Relaxed structures from a DFT study of B on Si's site at the extrinsic stacking fault on (111) in Si (Fd-3m)

They can include metastable forms, forms that only their symmetry keeps from distorting, and reference structures, such as a clean host or a free molecule. Many lattices were held, and may come from another functional. Learned potentials proposed many of the starting structures, and made any amorphous part.

A periodic cell with the fault and a point defect at one site (1 B and 239 Si atoms, charge -1), relaxed in r2SCAN:
240
Lattice="11.54 -6.6626 0 0 13.3252 0 0 0 31.4439" pbc="T T T"
Si 5.77 -3.331 2.342
Si 9.616 -3.331 2.342
Si 0 0 2.341
Si 3.848 0 2.342
Si 7.693 0 2.343
Si 1.924 3.332 2.342
Si 5.771 3.331 2.342
Si 9.616 3.33 2.342
Si 0 6.662 2.342
Si 3.847 6.662 2.343
Si 7.692 6.662 2.342
Si 1.924 9.993 2.342
Si 7.693 -4.442 3.13
Si 1.924 -1.111 3.13
Si 5.771 -1.111 3.133
Si 9.617 -1.11 3.133
Si 0 2.221 3.13
Si 3.848 2.221 3.13
Si 7.693 2.22 3.133
Si 1.924 5.553 3.133
Si 5.77 5.552 3.133
Si 9.617 5.552 3.129
Si 0 8.882 3.13
Si 3.848 8.883 3.133
Si 7.693 -4.442 5.487
Si 1.924 -1.111 5.487
Si 5.772 -1.112 5.492
Si 9.617 -1.109 5.492
Si 0 2.221 5.487
Si 3.848 2.221 5.487
Si 7.692 2.22 5.492
Si 1.923 5.553 5.492
Si 5.769 5.551 5.492
Si 9.616 5.551 5.487
Si 0 8.882 5.487
Si 3.848 8.882 5.492
Si 9.616 -5.552 6.273
Si 3.847 -2.221 6.279
Si 7.696 -2.223 6.282
Si 1.925 1.111 6.273
Si 5.768 1.109 6.282
Si 9.617 1.113 6.282
Si 0.001 4.441 6.279
Si 3.845 4.44 6.282
Si 7.694 4.441 6.278
Si 1.924 7.775 6.282
Si 5.773 7.771 6.282
Si 0 11.102 6.273
Si 9.617 -5.553 8.628
Si 3.845 -2.22 8.637
Si 7.699 -2.224 8.641
Si 1.924 1.11 8.629
Si 5.765 1.107 8.641
Si 9.617 1.116 8.641
Si 0 4.44 8.636
Si 3.841 4.439 8.641
Si 7.695 4.442 8.636
Si 1.924 7.779 8.641
Si 5.775 7.769 8.641
Si 0 11.104 8.628
Si 5.771 -3.332 9.42
Si 9.623 -3.338 9.432
Si 0 0 9.405
Si 3.839 -0.003 9.432
Si 7.694 0 9.422
Si 1.918 3.325 9.432
Si 5.77 3.331 9.42
Si 9.619 3.339 9.432
Si 0 6.663 9.42
Si 3.847 6.662 9.423
Si 7.702 6.66 9.432
Si 1.922 10.002 9.432
Si 0 -0.001 11.75
Si 5.769 -3.331 11.774
Si 9.633 -3.349 11.791
Si 3.824 -0.006 11.792
Si 7.693 0 11.777
Si 1.907 3.314 11.792
Si 5.77 3.331 11.774
Si 9.623 3.353 11.791
Si 0 6.662 11.774
Si 3.846 6.662 11.777
Si 7.716 6.657 11.791
Si 1.917 10.016 11.792
Si 7.693 -4.442 12.564
Si 1.893 -1.093 12.621
Si 5.762 -1.108 12.558
Si 9.619 -1.119 12.557
Si 0 2.185 12.62
Si 3.847 2.221 12.564
Si 7.7 2.227 12.557
Si 1.922 5.543 12.558
Si 5.778 5.555 12.557
Si 9.648 5.57 12.62
Si 0 8.883 12.564
Si 3.84 8.889 12.558
Si 7.698 -4.444 14.938
Si 5.734 -1.1 14.93
Si 9.626 -1.147 14.93
Si 3.843 2.219 14.938
Si 7.721 2.247 14.93
Si 1.914 5.516 14.931
Si 5.806 5.563 14.93
Si 0 8.888 14.938
Si 3.82 8.909 14.931
Si 1.703 -0.983 15.014
Si 0 1.965 15.014
Si 9.838 5.68 15.013
Si 9.664 -3.39 15.696
Si 5.767 -3.329 15.704
B 0 -0.001 15.709
Si 3.773 -0.011 15.697
Si 7.694 0 15.699
Si 1.876 3.272 15.696
Si 5.774 3.334 15.704
Si 9.644 3.402 15.696
Si 0 6.659 15.704
Si 3.846 6.662 15.699
Si 7.768 6.651 15.696
Si 1.896 10.064 15.697
Si 0.001 0.001 17.789
Si 9.614 -3.344 18.045
Si 3.838 0.009 18.046
Si 1.927 3.319 18.046
Si 9.63 3.336 18.045
Si 7.704 6.672 18.045
Si 1.911 9.998 18.046
Si 5.764 -3.327 18.054
Si 7.694 0 18.051
Si 5.777 3.336 18.054
Si 0 6.656 18.054
Si 3.847 6.663 18.051
Si 9.665 -5.58 18.785
Si 3.838 -2.215 18.83
Si 7.696 -2.224 18.832
Si 1.876 1.083 18.785
Si 5.767 1.111 18.832
Si 9.619 1.114 18.832
Si 0 4.431 18.83
Si 3.845 4.439 18.832
Si 7.703 4.448 18.83
Si 1.921 7.776 18.832
Si 5.774 7.773 18.832
Si 0.001 11.16 18.785
Si 9.634 -5.562 21.17
Si 3.847 -2.22 21.204
Si 7.696 -2.223 21.206
Si 1.908 1.102 21.171
Si 5.768 1.11 21.206
Si 9.617 1.113 21.206
Si 0 4.441 21.204
Si 3.845 4.441 21.206
Si 7.695 4.443 21.204
Si 1.923 7.776 21.206
Si 5.773 7.772 21.206
Si 0 11.124 21.17
Si 5.77 -3.331 21.995
Si 9.62 -3.343 21.983
Si 0.001 0.001 21.997
Si 3.837 0.004 21.983
Si 7.694 0 21.995
Si 1.922 3.321 21.983
Si 5.771 3.332 21.995
Si 9.626 3.339 21.983
Si 0 6.663 21.995
Si 3.847 6.664 21.995
Si 7.705 6.667 21.983
Si 1.915 10.002 21.983
Si 5.77 -3.331 24.349
Si 9.617 -3.336 24.341
Si 3.842 0.003 24.341
Si 7.694 0 24.349
Si 1.923 3.327 24.341
Si 5.771 3.332 24.349
Si 9.621 3.334 24.341
Si 0 6.662 24.349
Si 3.847 6.663 24.349
Si 7.698 6.665 24.341
Si 1.919 9.997 24.341
Si 0 0 24.35
Si 7.694 -4.442 25.135
Si 1.923 -1.11 25.136
Si 5.767 -1.108 25.132
Si 9.617 -1.114 25.132
Si 0 2.221 25.136
Si 3.847 2.221 25.135
Si 7.697 2.223 25.132
Si 1.924 5.549 25.132
Si 5.774 5.555 25.132
Si 9.618 5.553 25.136
Si 0 8.884 25.135
Si 3.844 8.886 25.132
Si 7.693 -4.442 27.492
Si 1.924 -1.11 27.493
Si 5.768 -1.109 27.49
Si 9.617 -1.112 27.49
Si 0 2.221 27.493
Si 3.847 2.221 27.492
Si 7.695 2.222 27.49
Si 1.924 5.551 27.49
Si 5.772 5.553 27.49
Si 9.617 5.552 27.493
Si 0 8.884 27.492
Si 3.845 8.885 27.491
Si 9.617 -5.552 28.282
Si 3.847 -2.22 28.282
Si 7.692 -2.22 28.28
Si 1.924 1.111 28.282
Si 5.771 1.111 28.28
Si 9.617 1.11 28.28
Si 0 4.442 28.281
Si 3.848 4.442 28.28
Si 7.694 4.442 28.282
Si 1.923 7.772 28.28
Si 5.769 7.774 28.28
Si 0 11.105 28.282
Si 9.616 -5.552 30.64
Si 3.847 -2.221 30.639
Si 7.693 -2.221 30.638
Si 1.924 1.111 30.64
Si 5.771 1.111 30.638
Si 9.617 1.11 30.638
Si 0 4.442 30.639
Si 3.847 4.442 30.638
Si 7.693 4.442 30.639
Si 1.923 7.772 30.638
Si 5.769 7.773 30.638
Si 0 11.104 30.64
Si 5.77 -3.331 31.428
Si 9.616 -3.331 31.428
Si 0 0 31.428
Si 3.848 0 31.428
Si 7.693 0 31.429
Si 1.924 3.332 31.428
Si 5.771 3.332 31.428
Si 9.617 3.331 31.428
Si 0 6.662 31.428
Si 3.847 6.663 31.429
Si 7.693 6.663 31.428
Si 1.924 9.993 31.428

A periodic cell with the fault and a point defect at one site (1 B and 239 Si atoms, charge -1), relaxed in r2SCAN:
240
Lattice="11.54 -6.6626 0 0 13.3252 0 0 0 31.4439" pbc="T T T"
Si 5.771 -3.331 2.344
Si 9.618 -3.332 2.344
Si 3.847 0 2.344
Si 7.695 -0.001 2.347
Si 1.924 3.331 2.344
Si 5.77 3.331 2.344
Si 9.616 3.331 2.344
Si 0.001 6.662 2.344
Si 3.847 6.665 2.347
Si 7.693 6.662 2.344
Si 1.924 9.995 2.344
Si -0.001 13.324 2.347
Si 7.694 -4.442 3.132
Si 1.924 -1.11 3.134
Si 5.77 -1.11 3.134
Si 9.62 -1.112 3.137
Si 0.001 2.221 3.134
Si 3.847 2.221 3.132
Si 7.693 2.221 3.134
Si 1.924 5.552 3.134
Si 5.771 5.552 3.134
Si 9.615 5.551 3.137
Si 0.001 8.884 3.132
Si 3.847 8.887 3.137
Si 7.694 -4.442 5.489
Si 1.924 -1.109 5.492
Si 5.77 -1.109 5.492
Si 9.622 -1.113 5.496
Si 0.002 2.221 5.492
Si 3.847 2.221 5.489
Si 7.692 2.221 5.492
Si 9.612 5.55 5.496
Si 1.925 5.551 5.492
Si 5.769 5.551 5.492
Si 0 8.884 5.489
Si 3.847 8.889 5.496
Si 9.617 -5.552 6.277
Si 3.847 -2.214 6.29
Si 7.695 -2.221 6.278
Si 1.926 1.112 6.282
Si 5.769 1.112 6.281
Si 9.618 1.11 6.278
Si 0.007 4.439 6.29
Si 3.847 4.44 6.281
Si 7.688 4.439 6.29
Si 1.924 7.774 6.277
Si 5.771 7.774 6.277
Si 0 11.105 6.277
Si 9.616 -5.553 8.633
Si 7.695 -2.22 8.634
Si 1.928 1.113 8.639
Si 5.766 1.113 8.639
Si 9.617 1.109 8.634
Si 3.847 4.437 8.639
Si 1.925 7.774 8.633
Si 5.769 7.775 8.633
Si -0.001 11.105 8.634
Si 3.847 -2.203 8.652
Si 0.015 4.433 8.652
Si 7.679 4.434 8.652
Si 5.77 -3.329 9.42
Si 9.619 -3.332 9.42
Si 0.002 0.001 9.418
Si 7.692 0.001 9.418
Si 9.615 3.331 9.42
Si 0.002 6.661 9.42
Si 3.847 6.661 9.418
Si 7.692 6.662 9.42
Si 1.924 9.997 9.42
Si 3.847 0.021 9.455
Si 1.941 3.322 9.455
Si 5.754 3.322 9.455
Si 5.769 -3.325 11.773
Si 9.621 -3.335 11.773
Si 0.004 0.002 11.771
Si 7.689 0.002 11.771
Si 3.846 0.056 11.819
Si 1.97 3.303 11.819
Si 5.723 3.304 11.819
Si 9.612 3.328 11.773
Si 0.004 6.659 11.773
Si 3.846 6.657 11.771
Si 7.688 6.659 11.773
Si 1.923 10 11.773
Si 7.692 -4.442 12.553
Si 1.931 -1.102 12.559
Si 5.762 -1.102 12.559
Si 9.615 -1.11 12.552
Si 0.01 2.223 12.558
Si 7.683 2.224 12.559
Si 1.926 5.541 12.559
Si 5.767 5.542 12.559
Si 9.618 5.553 12.552
Si 0 8.883 12.554
Si 3.846 8.882 12.552
Si 3.847 2.222 12.821
Si 1.968 -1.05 14.932
Si 5.725 -1.05 14.932
Si 9.62 -1.114 14.926
Si 0.074 2.229 14.932
B 3.846 2.221 14.926
Si 7.618 2.229 14.932
Si 1.953 5.483 14.932
Si 5.739 5.482 14.932
Si 9.612 5.549 14.926
Si 0 8.883 14.926
Si 3.847 8.888 14.926
Si 7.692 8.882 14.926
Si 3.846 0.256 15.618
Si 2.143 3.203 15.617
Si 5.548 3.202 15.616
Si 5.762 -3.294 15.696
Si 9.652 -3.345 15.696
Si 0.003 0.001 15.693
Si 7.689 0.002 15.694
Si 9.581 3.318 15.696
Si 0.028 6.637 15.696
Si 7.664 6.636 15.696
Si 3.846 6.658 15.694
Si 1.931 10.031 15.696
Si 5.768 -3.327 18.046
Si 9.622 -3.333 18.046
Si 0.008 0.004 18.046
Si 3.847 0.031 17.985
Si 7.686 0.003 18.046
Si 1.95 3.315 17.984
Si 5.743 3.315 17.984
Si 9.612 3.33 18.046
Si 0.004 6.657 18.046
Si 3.846 6.653 18.046
Si 7.69 6.657 18.046
Si 1.926 9.998 18.046
Si 3.847 -2.191 18.802
Si 7.696 -2.219 18.83
Si 1.934 1.116 18.83
Si 5.759 1.116 18.831
Si 9.616 1.105 18.83
Si 0.026 4.426 18.802
Si 3.846 4.428 18.83
Si 7.667 4.425 18.802
Si 11.537 4.444 18.829
Si 1.927 7.774 18.829
Si 5.766 7.773 18.829
Si 9.617 7.768 18.829
Si 3.847 -2.209 21.186
Si 7.696 -2.222 21.204
Si 1.925 1.111 21.204
Si 5.769 1.11 21.204
Si 9.618 1.107 21.204
Si 0.01 4.435 21.185
Si 3.847 4.439 21.203
Si 7.683 4.434 21.185
Si 11.538 4.441 21.204
Si 1.925 7.774 21.204
Si 5.769 7.774 21.204
Si 9.615 7.77 21.204
Si 5.766 -3.328 21.988
Si 9.623 -3.332 21.988
Si 0.001 0 21.994
Si 3.847 0.002 21.997
Si 7.693 -0.001 21.995
Si 1.926 3.329 21.997
Si 5.768 3.329 21.997
Si 9.611 3.331 21.988
Si 0.003 6.656 21.988
Si 3.847 6.66 21.995
Si 7.691 6.656 21.988
Si 1.928 9.998 21.988
Si 5.768 -3.33 24.345
Si 9.62 -3.331 24.345
Si 0 -0.001 24.35
Si 7.694 -0.001 24.35
Si 9.614 3.331 24.345
Si 0.001 6.659 24.345
Si 3.847 6.662 24.35
Si 7.693 6.659 24.345
Si 1.926 9.995 24.345
Si 3.847 -0.001 24.351
Si 1.924 3.331 24.351
Si 5.771 3.331 24.351
Si 7.694 -4.442 25.13
Si 1.924 -1.111 25.138
Si 5.771 -1.111 25.138
Si 9.618 -1.111 25.137
Si 0.001 2.22 25.138
Si 3.847 2.22 25.139
Si 7.694 2.22 25.138
Si 1.924 5.552 25.138
Si 5.77 5.552 25.138
Si 9.617 5.551 25.137
Si 0 8.883 25.13
Si 3.847 8.883 25.137
Si 7.694 -4.442 27.49
Si 1.924 -1.111 27.495
Si 5.771 -1.111 27.496
Si 9.617 -1.111 27.494
Si 0 2.22 27.495
Si 3.847 2.221 27.497
Si 7.694 2.22 27.496
Si 1.924 5.552 27.495
Si 5.771 5.552 27.495
Si 9.617 5.552 27.494
Si 0 8.883 27.49
Si 3.847 8.884 27.494
Si 9.617 -5.552 28.283
Si 3.847 -2.221 28.284
Si 7.694 -2.222 28.283
Si 1.924 1.11 28.285
Si 5.771 1.11 28.285
Si 9.618 1.11 28.283
Si 0.001 4.441 28.284
Si 3.847 4.442 28.285
Si 7.694 4.441 28.284
Si 1.923 7.773 28.283
Si 5.771 7.774 28.283
Si 0 11.103 28.283
Si 9.617 -5.552 30.641
Si 3.847 -2.221 30.641
Si 7.694 -2.222 30.641
Si 1.923 1.11 30.643
Si 5.771 1.11 30.643
Si 9.618 1.11 30.641
Si 0.001 4.442 30.641
Si 3.847 4.443 30.642
Si 7.694 4.442 30.641
Si 1.923 7.773 30.641
Si 5.771 7.773 30.641
Si 0 11.104 30.641
Si 5.771 -3.331 31.431
Si 9.618 -3.332 31.431
Si 0 -0.001 31.432
Si 3.847 0 31.431
Si 7.695 -0.001 31.432
Si 1.924 3.331 31.43
Si 5.771 3.331 31.43
Si 9.617 3.331 31.431
Si 0.001 6.662 31.431
Si 3.847 6.664 31.432
Si 7.694 6.662 31.431
Si 1.924 9.994 31.431

A periodic cell with the fault and a point defect at one site (1 B and 239 Si atoms, charge -1), relaxed in r2SCAN:
240
Lattice="11.54 -6.6626 0 0 13.3252 0 0 0 31.4439" pbc="T T T"
Si 5.769 -3.332 2.348
Si 9.616 -3.332 2.348
Si 3.846 -0.002 2.348
Si 1.922 3.33 2.347
Si 5.77 3.33 2.347
Si 9.616 3.33 2.348
Si 0 6.661 2.348
Si 7.693 6.661 2.348
Si 1.923 9.993 2.348
Si 7.695 -0.002 2.354
Si 3.846 6.664 2.353
Si 11.537 6.66 2.353
Si 7.693 -4.443 3.136
Si 5.769 -1.112 3.138
Si 9.62 -1.114 3.144
Si -0.001 2.22 3.138
Si 3.846 2.22 3.134
Si 7.693 2.22 3.138
Si 9.612 5.549 3.143
Si 1.922 5.551 3.138
Si 5.77 5.551 3.138
Si 0 8.882 3.136
Si 3.846 8.887 3.143
Si 1.923 12.213 3.138
Si 1.922 -1.11 5.496
Si 5.768 -1.11 5.496
Si 9.624 -1.117 5.504
Si 0.001 2.219 5.496
Si 3.845 2.22 5.49
Si 7.69 2.219 5.496
Si 11.539 2.22 5.493
Si 1.924 5.55 5.496
Si 5.768 5.55 5.496
Si 9.607 5.546 5.504
Si 3.845 8.892 5.504
Si 7.692 8.882 5.493
Si 3.846 -2.21 6.301
Si 7.694 -2.222 6.281
Si 1.924 1.11 6.282
Si 5.768 1.11 6.282
Si 9.616 1.108 6.281
Si 0.01 4.434 6.3
Si 3.846 4.439 6.282
Si 7.681 4.434 6.301
Si 11.538 4.441 6.281
Si 1.923 7.773 6.281
Si 5.768 7.773 6.281
Si 9.615 7.771 6.281
Si 7.694 -2.22 8.637
Si 1.934 1.116 8.637
Si 5.757 1.116 8.637
Si 9.614 1.106 8.637
Si 3.845 4.427 8.637
Si 11.536 4.443 8.637
Si 1.924 7.773 8.637
Si 5.765 7.772 8.637
Si 9.616 7.769 8.637
Si 3.845 -2.191 8.665
Si 0.024 4.425 8.665
Si 7.665 4.425 8.665
Si 5.766 -3.328 9.418
Si 9.621 -3.333 9.418
Si 0.006 0.003 9.417
Si 7.684 0.003 9.416
Si 9.61 3.33 9.418
Si 0.001 6.657 9.418
Si 3.845 6.653 9.416
Si 7.689 6.657 9.418
Si 1.925 9.998 9.418
Si 3.845 0.031 9.481
Si 1.949 3.315 9.48
Si 5.741 3.314 9.481
Si 5.762 -3.295 11.77
Si 9.651 -3.345 11.77
Si 0.002 0.001 11.771
Si 7.688 0.001 11.771
Si 3.846 0.255 11.849
Si 2.142 3.203 11.849
Si 5.547 3.202 11.849
Si 9.58 3.318 11.77
Si 0.026 6.637 11.77
Si 7.663 6.636 11.77
Si 3.845 6.658 11.771
Si 1.93 10.031 11.77
Si 1.967 -1.05 12.534
Si 5.724 -1.051 12.534
Si 9.619 -1.114 12.541
Si 0.073 2.228 12.534
B 3.844 2.221 12.541
Si 7.618 2.229 12.533
Si 1.951 5.483 12.534
Si 5.738 5.482 12.534
Si 9.612 5.549 12.541
Si -0.001 8.883 12.54
Si 3.846 8.887 12.541
Si 7.692 8.882 12.54
Si 3.847 2.221 14.646
Si 7.692 -4.442 14.913
Si 1.931 -1.102 14.908
Si 5.762 -1.102 14.907
Si 9.615 -1.11 14.915
Si 0.01 2.223 14.908
Si 7.682 2.223 14.907
Si 1.926 5.541 14.907
Si 5.766 5.541 14.907
Si 9.617 5.552 14.915
Si 0 8.883 14.913
Si 3.846 8.882 14.915
Si 3.846 0.055 15.647
Si 1.97 3.303 15.647
Si 5.723 3.304 15.647
Si 5.769 -3.325 15.693
Si 9.621 -3.335 15.693
Si 0.004 0.002 15.694
Si 7.688 0.002 15.694
Si 9.611 3.327 15.693
Si 0.004 6.659 15.693
Si 3.846 6.657 15.694
Si 7.688 6.659 15.693
Si 1.923 10 15.693
Si 5.771 -3.328 18.044
Si 9.62 -3.332 18.044
Si 0.002 0.001 18.045
Si 3.848 0.02 18.01
Si 7.693 0.001 18.045
Si 1.941 3.322 18.009
Si 5.754 3.322 18.01
Si 9.615 3.33 18.044
Si 0.004 6.661 18.044
Si 3.848 6.661 18.045
Si 7.692 6.661 18.044
Si 1.924 9.997 18.044
Si 3.847 -2.203 18.815
Si 7.696 -2.22 18.833
Si 1.928 1.113 18.828
Si 5.767 1.113 18.828
Si 9.618 1.108 18.833
Si 0.016 4.433 18.815
Si 3.847 4.437 18.828
Si 7.68 4.433 18.815
Si 11.539 4.443 18.833
Si 1.926 7.775 18.833
Si 5.769 7.775 18.833
Si 9.617 7.771 18.833
Si 9.617 -5.553 21.208
Si 3.848 -2.214 21.196
Si 7.696 -2.221 21.208
Si 1.926 1.112 21.204
Si 5.77 1.111 21.204
Si 9.619 1.11 21.208
Si 0.007 4.439 21.196
Si 3.848 4.44 21.204
Si 7.689 4.439 21.196
Si 1.925 7.774 21.208
Si 5.771 7.774 21.208
Si 0 11.105 21.208
Si 5.769 -3.328 21.995
Si 9.622 -3.33 21.995
Si 0.003 0.001 21.997
Si 3.848 0.002 21.998
Si 7.694 0.001 21.997
Si 1.926 3.331 21.998
Si 5.77 3.331 21.998
Si 9.615 3.332 21.995
Si 0.003 6.66 21.995
Si 3.848 6.661 21.997
Si 7.694 6.659 21.995
Si 1.927 9.997 21.995
Si 5.77 -3.33 24.351
Si 9.619 -3.331 24.351
Si 0.002 0 24.353
Si 3.848 0 24.354
Si 7.694 0 24.353
Si 1.925 3.331 24.354
Si 5.771 3.331 24.354
Si 9.616 3.332 24.351
Si 0.001 6.661 24.351
Si 3.848 6.662 24.353
Si 7.694 6.661 24.351
Si 1.926 9.995 24.351
Si 7.695 -4.442 25.137
Si 1.925 -1.11 25.142
Si 5.771 -1.11 25.142
Si 9.618 -1.11 25.141
Si 0.002 2.221 25.142
Si 3.848 2.221 25.143
Si 7.694 2.221 25.142
Si 1.925 5.552 25.142
Si 5.771 5.552 25.142
Si 9.618 5.552 25.141
Si 0.001 8.884 25.137
Si 3.848 8.883 25.141
Si 7.694 -4.442 27.497
Si 1.924 -1.111 27.499
Si 5.771 -1.111 27.499
Si 9.617 -1.111 27.499
Si 0.001 2.221 27.499
Si 3.847 2.22 27.501
Si 7.694 2.22 27.499
Si 1.924 5.552 27.499
Si 5.771 5.552 27.499
Si 9.617 5.552 27.499
Si 0.001 8.883 27.497
Si 3.847 8.883 27.499
Si 9.617 -5.552 28.288
Si 3.847 -2.221 28.288
Si 7.694 -2.221 28.288
Si 1.923 1.11 28.289
Si 5.771 1.11 28.29
Si 9.618 1.11 28.288
Si 0.001 4.442 28.288
Si 3.847 4.442 28.289
Si 7.694 4.442 28.288
Si 1.924 7.773 28.288
Si 5.771 7.773 28.288
Si 0.001 11.104 28.288
Si 9.617 -5.553 30.646
Si 3.847 -2.222 30.645
Si 7.693 -2.222 30.646
Si 1.922 1.109 30.647
Si 5.771 1.109 30.648
Si 9.617 1.11 30.646
Si 0 4.441 30.645
Si 3.847 4.442 30.647
Si 7.694 4.441 30.645
Si 1.923 7.772 30.646
Si 5.77 7.772 30.646
Si 0 11.103 30.646
Si 5.77 -3.332 31.435
Si 9.617 -3.332 31.435
Si 3.847 -0.001 31.435
Si 7.695 -0.001 31.438
Si 1.923 3.331 31.434
Si 5.771 3.331 31.434
Si 9.617 3.331 31.435
Si 0 6.662 31.435
Si 3.847 6.663 31.438
Si 7.694 6.662 31.435
Si 11.539 6.661 31.438
Si 1.924 9.993 31.435
